Relaxed structures: YOI on MoSeTe

In the stack, the two sheets are strained by up to about 3% to share a cell.

The stack (I20Mo15O20Se15Te15Y20), relaxed in r2SCAN+rVV10:
105
Lattice="12.3693 0 0 -0.2369 12.367 0 0 0 27.3539" pbc="T T F"
Se 7.144 0.273 7.004
Se 3.83 1.098 7.004
Se 0.516 1.922 7.004
Se 9.57 2.746 7.005
Se 6.256 3.57 7.004
Se 2.941 4.395 7.002
Se 11.996 5.219 7.001
Se 8.682 6.043 7.001
Se 5.368 6.868 7.001
Se 2.053 7.694 7.001
Se 11.108 8.518 7.002
Se 7.794 9.343 7.002
Se 4.479 10.168 7.003
Se 1.165 10.991 7.003
Se 10.221 11.815 7.003
Mo 12.365 0.004 8.608
Mo 9.052 0.828 8.608
Mo 5.738 1.653 8.609
Mo 2.423 2.477 8.609
Mo 11.478 3.301 8.608
Mo 8.163 4.125 8.607
Mo 4.849 4.95 8.604
Mo 1.535 5.776 8.602
Mo 10.591 6.601 8.601
Mo 7.277 7.425 8.602
Mo 3.962 8.248 8.604
Mo 0.647 9.072 8.606
Mo 9.701 9.896 8.607
Mo 6.387 10.722 8.607
Mo 3.073 11.547 8.607
Te 11.996 5.225 10.447
Te 8.686 6.047 10.445
Te 5.373 6.868 10.448
Te 7.144 0.271 10.459
Te 3.831 1.097 10.461
Te 0.516 1.923 10.463
Te 9.57 2.748 10.463
Te 6.254 3.575 10.459
Te 2.939 4.4 10.453
Te 2.057 7.691 10.454
Te 11.109 8.516 10.458
Te 7.791 9.341 10.458
Te 4.476 10.164 10.456
Te 1.163 10.987 10.454
Te 10.22 11.811 10.455
I 10.813 0.791 14.362
I 7.078 2.024 14.361
I 3.344 3.258 14.364
I 11.978 4.493 14.369
I 8.239 5.733 14.371
I 4.503 6.973 14.366
I 0.771 8.211 14.361
I 9.412 9.447 14.359
I 5.68 10.683 14.362
I 1.944 11.921 14.363
Y 4.627 0.789 16.268
Y 0.893 2.025 16.268
Y 9.528 3.261 16.269
Y 5.794 4.498 16.269
Y 2.059 5.735 16.269
Y 10.694 6.972 16.269
Y 6.959 8.209 16.269
Y 3.225 9.445 16.269
Y 11.859 10.682 16.268
Y 8.124 11.919 16.268
O 0.31 0.17 17.363
O 6.494 0.17 17.354
O 2.761 1.407 17.355
O 8.945 1.407 17.364
O 5.211 2.643 17.364
O 11.395 2.642 17.355
O 1.476 3.88 17.363
O 7.661 3.88 17.354
O 3.926 5.117 17.354
O 10.11 5.117 17.363
O 0.191 6.354 17.353
O 6.375 6.354 17.364
O 2.642 7.591 17.364
O 8.827 7.591 17.353
O 5.092 8.826 17.354
O 11.277 8.826 17.364
O 1.358 10.064 17.353
O 7.543 10.063 17.363
O 3.808 11.3 17.363
O 9.992 11.3 17.354
Y 10.812 0.788 18.453
Y 7.078 2.025 18.453
Y 3.343 3.262 18.453
Y 11.978 4.498 18.453
Y 8.243 5.735 18.453
Y 4.509 6.972 18.453
Y 0.774 8.209 18.453
Y 9.409 9.446 18.453
Y 5.675 10.682 18.453
Y 1.94 11.919 18.453
I 4.627 0.788 20.354
I 0.893 2.025 20.354
I 9.528 3.262 20.354
I 5.793 4.499 20.354
I 2.059 5.735 20.354
I 10.694 6.972 20.354
I 6.959 8.209 20.354
I 3.225 9.445 20.354
I 11.859 10.682 20.354
I 8.125 11.919 20.355
